Relaxed surfaces of ZnHfO3 (R3c)

Miller indices refer to the conventional cell with roughly a = 5.3 Å, c = 14.1 Å. A slab's termination, or an adsorbate's site, needn't be the most stable one. Unless it was free, the lattice is the bulk crystal's, which may come from another functional.

A (01-12) slab (6 Hf, 18 O and 6 Zn atoms), relaxed in r2SCAN with the first 10 atoms held:
30
Lattice="5.2825 0 0 0 5.6666 0 0 0 25.0773" pbc="T T F"
O 1.882 2.803 11.356
O 0.759 5.636 11.356
Zn 2.641 0.557 11.622
Zn 0 3.391 11.622
O 4.262 2 12.614
O 3.662 4.833 12.614
Hf 0 0.366 13.309
Hf 2.641 3.199 13.309
O 1.779 1.292 13.722
O 0.862 4.125 13.722
O 3.334 2.205 7.595
O 4.589 5.038 7.595
Zn 2.901 0.317 7.85
Zn 5.023 3.15 7.85
O 0.876 1.821 8.752
O 1.765 4.654 8.752
Hf 0.028 0.052 9.352
Hf 2.613 2.885 9.352
O 3.544 0.986 9.966
O 4.379 3.82 9.966
O 4.369 0.474 15.262
O 3.554 3.307 15.262
Zn 2.407 0.687 15.447
Zn 0.234 3.52 15.447
O 1.179 2.179 16.573
O 1.462 5.012 16.573
Hf 5.066 0.622 17.085
Hf 2.857 3.455 17.085
O 3.723 1.846 17.827
O 4.2 4.68 17.827

A (11-20) slab (8 Hf, 24 O and 8 Zn atoms), relaxed in r2SCAN:
40
Lattice="5.6666 0 0 0.7422 7.7113 0 0 0 24.9647" pbc="T T F"
O 5.035 6.973 7.489
O 1.361 4.159 7.769
O 2.776 1.941 7.919
Zn 6.097 5.691 8.234
Zn 0.744 2.286 8.439
Hf 2.94 0.052 8.594
Hf 3.071 3.817 8.768
O 0.9 0.467 9.243
O 3.216 5.784 9.304
O 4.97 3.257 9.392
O 3.789 0.426 10.337
O 2.122 3.178 10.377
O 6.009 5.764 10.361
Hf 0.839 7.66 11.011
Hf 5.987 3.894 11.146
Zn 3.785 6.079 11.199
Zn 3.461 2.067 11.357
O 5.576 1.9 11.797
O 4.155 4.3 12.05
O 2.394 7.078 12.195
O 5.227 7.078 12.77
O 1.321 4.3 12.915
O 2.742 1.9 13.167
Zn 0.627 2.067 13.608
Hf 3.154 3.894 13.819
Zn 0.951 6.079 13.766
Hf 3.673 7.66 13.954
O 0.956 0.426 14.628
O 4.956 3.178 14.588
O 3.176 5.764 14.604
O 2.137 3.257 15.572
O 3.733 0.467 15.722
O 6.05 5.784 15.661
Hf 5.905 3.817 16.196
Hf 0.107 0.052 16.37
Zn 3.577 2.286 16.525
Zn 3.264 5.691 16.73
O 5.609 1.941 17.046
O 4.194 4.159 17.196
O 2.202 6.973 17.476

A (01-12) slab (6 Hf, 18 O and 6 Zn atoms), relaxed in r2SCAN with the first 10 atoms held:
30
Lattice="5.2825 0 0 0 5.6666 0 0 0 25.5755" pbc="T T F"
O 4.262 2 11.356
O 3.662 4.833 11.356
Hf 0 0.366 12.051
Hf 2.641 3.199 12.051
O 1.779 1.292 12.464
O 0.862 4.125 12.464
O 4.523 0.341 13.953
O 3.4 3.174 13.953
Zn 2.641 0.928 14.22
Zn 0 3.762 14.22
O 1.026 1.68 7.56
O 1.615 4.513 7.56
Hf 0.196 0.024 8.25
Hf 2.445 2.857 8.25
O 3.754 1.221 8.64
O 4.17 4.055 8.64
Zn 2.82 0.031 9.85
Zn 5.103 2.864 9.85
O 0.863 0.15 10.11
O 1.779 2.983 10.11
O 0.992 2.456 15.36
O 1.65 5.289 15.36
Hf 5.207 0.808 15.841
Hf 2.717 3.642 15.841
O 3.479 1.698 16.383
O 4.445 4.531 16.383
Zn 2.158 1.575 17.779
Zn 0.483 4.408 17.779
O 0.575 0.653 17.867
O 2.066 3.486 17.867

A (01-15) slab (20 Hf, 60 O and 20 Zn atoms), relaxed in r2SCAN with the first 38 atoms held:
100
Lattice="9.3766 0 0 -2.976 10.1372 0 0 0 27.1423" pbc="T T F"
O 5.042 3.335 11.419
O 3.554 8.403 11.419
Zn 2.049 0.602 11.635
Zn 0.561 5.67 11.635
O 0.148 1.107 11.935
Hf 6.622 4.697 11.863
O -1.34 6.176 11.935
Hf 5.134 9.765 11.863
O 4.319 0.477 12.357
O 2.831 5.546 12.357
O 7.756 3.175 12.633
O 6.268 8.244 12.633
Zn 3.761 3.857 12.849
Zn 2.273 8.926 12.849
O 2.435 2.404 13.149
Hf 0.445 2.883 13.078
O 0.947 7.473 13.149
Hf -1.043 7.952 13.078
O 7.092 0.12 13.571
O 5.604 5.189 13.571
O 0.578 4.777 13.847
O -0.91 9.845 13.847
Zn 6.962 2.044 14.064
Zn 5.474 7.112 14.064
Hf 3.646 1.07 14.292
Hf 2.158 6.139 14.292
O 5.061 2.549 14.363
O 3.573 7.618 14.363
O -0.145 1.919 14.785
O -1.633 6.988 14.785
O 3.292 4.617 15.061
O 1.804 9.686 15.061
Zn 0.785 0.231 15.278
Zn -0.703 5.299 15.278
Hf 5.358 4.326 15.506
Hf 3.87 9.394 15.506
O 7.348 3.846 15.578
O 5.86 8.915 15.578
O 6.333 4.826 7.501
O 4.98 9.933 7.541
O 1.792 1.897 7.697
Zn 3.402 0.952 8.12
O 0.594 4.71 8.086
O -0.877 9.458 8.215
Zn 2.013 5.957 8.275
Hf 0.235 0.293 8.356
Zn 4.892 4.087 8.424
Hf -1.407 5.05 8.444
Zn 3.516 9.226 8.456
O 4.881 2.179 8.635
O 3.338 7.288 8.635
O -1.3 6.912 9.066
O -0.157 2.056 9.185
O 1.711 9.7 9.247
Hf 1.617 3.137 9.265
O 3.17 4.622 9.265
Hf 0.171 8.36 9.533
O 6.118 9.328 10.017
O 7.417 4.134 10.057
O 1.314 6.762 10.203
O 2.783 1.714 10.274
Zn 6.641 7.503 10.269
Hf 4.915 1.518 10.536
Hf 3.466 6.564 10.589
Zn 8.109 2.388 10.652
O 5.422 6.095 10.741
O 6.835 0.948 10.828
O 0.76 3.744 11.177
O -0.667 8.849 11.216
O 2.548 1.629 16.047
Zn 2.156 3.556 16.064
O 1.192 6.538 16.052
Zn 0.742 8.375 16.067
O 6.985 1.09 16.317
O 5.475 6.176 16.308
Hf 8.51 2.516 16.814
Hf 7.053 7.549 16.774
O -0.855 9.102 16.931
O 0.623 3.889 17.056
O 4.681 3.372 17.232
O 3.211 8.415 17.207
O -1.096 6.132 17.351
O 0.263 0.908 17.781
Zn 5.79 1.779 17.765
Zn 4.297 6.821 17.765
Hf 2.327 0.883 17.853
O 4.369 0.445 18.147
Hf 0.648 5.766 18.292
O 5.871 7.938 18.341
O 7.369 2.7 18.391
O 2.944 5.532 18.402
Zn 5.473 9.787 18.731
Hf 2.351 9.018 18.867
Hf 3.906 3.911 18.978
O 2.675 2.355 19.116
O 1.093 7.554 19.131
Zn 7.349 4.256 19.621
O -0.292 4.88 19.687
O 3.913 9.725 19.739
O 5.508 4.259 19.943

A (10-14) slab (16 Hf, 48 O and 16 Zn atoms), relaxed in r2SCAN with the first 32 atoms held:
80
Lattice="7.747 0 0 0 10.565 0 0 0 25.4707" pbc="T T F"
Zn 1.937 0 10.851
Zn 5.811 0 10.851
Zn 1.937 5.283 10.851
Zn 5.811 5.283 10.851
Hf 3.598 2.641 11.203
Hf 7.472 2.641 11.203
Hf 3.598 7.924 11.203
Hf 7.472 7.924 11.203
O 5.489 1.882 11.41
O 1.616 3.4 11.41
O 5.489 7.165 11.41
O 1.616 8.683 11.41
O 2.791 1.02 12.33
O 6.664 4.262 12.33
O 2.791 6.303 12.33
O 6.664 9.545 12.33
O 7.7 1.779 13.141
O 3.826 3.503 13.141
O 7.7 7.062 13.141
O 3.826 8.786 13.141
Zn 1.666 2.641 13.671
Zn 5.539 2.641 13.671
Zn 1.666 7.924 13.671
Zn 5.539 7.924 13.671
Hf 3.327 0 14.023
Hf 7.2 0 14.023
Hf 3.327 5.283 14.023
Hf 7.2 5.283 14.023
O 5.218 0.759 14.23
O 1.344 4.523 14.23
O 5.218 6.042 14.23
O 1.344 9.806 14.23
O 0.882 1.756 7.35
O 4.754 8.805 7.349
O 4.137 3.602 7.388
O 0.264 6.961 7.387
Zn 2.408 2.706 7.827
Zn 6.282 7.857 7.826
O 5.861 0.719 8.19
O 1.987 9.843 8.192
Hf 0.134 0.3 8.32
O 1.817 4.612 8.269
O 5.69 5.951 8.27
Hf 4.008 10.263 8.319
Zn 5.388 2.588 8.434
Hf 3.812 5.295 8.433
Hf 7.685 5.269 8.434
Zn 1.514 7.974 8.434
O 3.448 1.681 9.292
O 7.32 8.881 9.292
O 6.819 3.589 9.368
O 2.945 6.975 9.369
O 0.331 0.921 10.175
O 4.07 4.472 10.204
O 0.198 6.092 10.205
O 4.208 9.643 10.175
O 2.663 1.721 14.98
O 6.536 3.561 14.983
O 2.58 6.93 14.976
O 6.455 8.918 14.973
O 7.621 0.895 15.85
O 3.748 4.388 15.854
O 7.283 6.223 15.872
O 3.414 9.626 15.866
Hf 2.974 2.642 16.713
Hf 6.847 2.641 16.714
Zn 5.245 5.363 16.727
Zn 1.37 10.486 16.728
Hf 2.8 7.632 16.806
Hf 6.674 8.215 16.804
O 4.972 2.07 17.112
O 1.099 3.211 17.112
O 4.827 7.22 17.073
O 0.954 8.629 17.071
Zn 4.438 0.108 17.331
Zn 0.564 5.174 17.332
O 2.679 0.907 17.722
O 6.552 4.373 17.725
O 2.075 6.152 17.765
O 5.95 9.696 17.762
